Relaxed structures from a DFT study of AlCl3 adsorbed on Si(110), with one H on each top Si atom

They can include metastable forms and reference structures, such as a clean host or a free molecule. Learned potentials proposed many of the starting structures, and made any amorphous part.

A slab (AlCl3H24Si60), relaxed in r2SCAN+rVV10 with the first 24 atoms held:
88
Lattice="11.531 0 0 0 10.8715 0 0 0 31" pbc="T T F"
H 0 0.874 5
H 3.844 0.874 5
H 7.687 0.874 5
H 1.922 3.203 5
H 5.766 3.203 5
H 9.609 3.203 5
H 0 6.309 5
H 3.844 6.309 5
H 7.687 6.309 5
H 1.922 8.639 5
H 5.766 8.639 5
H 9.609 8.639 5
Si 0 0 6.214
Si 3.844 0 6.214
Si 7.687 0 6.214
Si 1.922 4.077 6.214
Si 5.766 4.077 6.214
Si 9.609 4.077 6.214
Si 0 5.436 6.214
Si 3.844 5.436 6.214
Si 7.687 5.436 6.214
Si 1.922 9.513 6.214
Si 5.766 9.513 6.214
Si 9.609 9.513 6.214
Si 0 1.362 8.129
Si 3.843 1.36 8.128
Si 7.687 1.36 8.128
Si 1.922 2.719 8.127
Si 5.765 2.72 8.13
Si 9.609 2.719 8.127
Si 0 6.794 8.132
Si 3.843 6.795 8.129
Si 7.687 6.795 8.129
Si 1.921 8.153 8.128
Si 5.765 8.152 8.127
Si 9.61 8.153 8.128
Si 1.92 4.079 10.044
Si 9.61 4.079 10.043
Si 7.688 5.439 10.05
Si 1.921 9.511 10.048
Si 5.765 9.512 10.045
Si 9.609 9.511 10.047
Si 0 10.868 10.047
Si 3.844 10.869 10.044
Si 7.686 10.869 10.045
Si 5.765 4.078 10.051
Si 0 5.44 10.057
Si 3.843 5.439 10.05
Si -0.001 1.378 11.958
Si 3.846 1.352 11.964
Si 7.684 1.352 11.964
Si 1.933 2.723 11.963
Si 5.765 2.718 11.97
Si 9.597 2.722 11.962
Si -0.001 6.783 11.995
Si 3.843 6.801 11.97
Si 7.686 6.801 11.969
Si 1.916 8.157 11.971
Si 5.765 8.159 11.967
Si 9.614 8.157 11.97
Si 11.53 10.812 13.825
Si 3.855 0.004 13.889
Si 7.676 0.004 13.889
Si 1.936 4.076 13.878
Si 5.765 4.088 13.88
Si 9.592 4.076 13.877
Si -0.001 5.4 13.909
Si 3.845 5.432 13.878
Si 7.684 5.433 13.877
Si 1.947 9.512 13.902
Si 5.765 9.518 13.882
Si 9.582 9.51 13.9
H 11.528 0.917 15.042
H 3.868 0.893 15.086
H 7.663 0.892 15.087
H 1.987 3.171 15.063
H 5.765 3.217 15.094
H 9.54 3.171 15.06
H 3.842 6.303 15.092
H 7.688 6.304 15.091
H 11.53 6.274 15.12
H 1.911 8.608 15.085
H 5.765 8.643 15.093
H 9.618 8.605 15.083
Al 11.527 0.961 16.929
Cl 11.515 3.033 17.229
Cl 1.796 10.834 17.308
Cl 9.741 10.811 17.311

A slab (AlCl3H24Si60), relaxed in r2SCAN+rVV10 with the first 24 atoms held:
88
Lattice="11.531 0 0 0 10.8715 0 0 0 31" pbc="T T F"
H 0 0.874 5
H 3.844 0.874 5
H 7.687 0.874 5
H 1.922 3.203 5
H 5.766 3.203 5
H 9.609 3.203 5
H 0 6.309 5
H 3.844 6.309 5
H 7.687 6.309 5
H 1.922 8.639 5
H 5.766 8.639 5
H 9.609 8.639 5
Si 0 0 6.214
Si 3.844 0 6.214
Si 7.687 0 6.214
Si 1.922 4.077 6.214
Si 5.766 4.077 6.214
Si 9.609 4.077 6.214
Si 0 5.436 6.214
Si 3.844 5.436 6.214
Si 7.687 5.436 6.214
Si 1.922 9.513 6.214
Si 5.766 9.513 6.214
Si 9.609 9.513 6.214
Si -0.001 1.359 8.127
Si 3.844 1.361 8.129
Si 7.688 1.359 8.127
Si 1.921 2.719 8.13
Si 5.767 2.719 8.13
Si 9.609 2.719 8.129
Si -0.001 6.795 8.129
Si 3.844 6.795 8.127
Si 7.688 6.795 8.129
Si 1.922 8.152 8.127
Si 5.765 8.152 8.127
Si 9.609 8.154 8.134
Si 3.844 -0.001 10.046
Si 1.921 4.082 10.048
Si 5.767 4.082 10.048
Si 9.609 4.076 10.049
Si 3.844 5.438 10.046
Si 7.691 5.44 10.049
Si 11.527 5.44 10.05
Si 1.924 9.509 10.045
Si 5.764 9.509 10.045
Si 0.003 10.868 10.042
Si 7.684 10.868 10.042
Si 9.609 9.514 10.06
Si 0.006 1.363 11.951
Si 3.844 1.359 11.963
Si 7.682 1.363 11.951
Si 1.927 2.724 11.966
Si 5.761 2.724 11.966
Si 9.609 2.714 11.967
Si 0.005 6.79 11.979
Si 3.844 6.79 11.97
Si 7.683 6.79 11.978
Si 9.61 8.147 11.991
Si 1.924 8.152 11.966
Si 5.763 8.152 11.965
Si 9.609 9.624 13.842
Si 0.046 0.026 13.883
Si 7.641 0.026 13.882
Si 1.924 4.081 13.884
Si 5.763 4.081 13.884
Si 9.609 4.071 13.883
Si 3.844 5.427 13.884
Si 7.689 5.415 13.882
Si 11.529 5.415 13.883
Si 1.934 9.511 13.88
Si 5.753 9.511 13.879
Si 3.844 10.868 13.876
H 0.058 0.924 15.07
H 3.844 0.867 15.09
H 7.628 0.924 15.07
H 1.927 3.201 15.091
H 5.761 3.202 15.091
H 9.608 3.191 15.09
H 3.843 6.304 15.093
H 7.695 6.298 15.085
H 11.522 6.297 15.087
H 1.934 8.639 15.09
H 5.756 8.64 15.09
H 9.61 8.72 15.106
Al 9.611 9.005 16.981
Cl 9.599 0.211 17.233
Cl 7.818 8.004 17.371
Cl 11.422 8.033 17.362
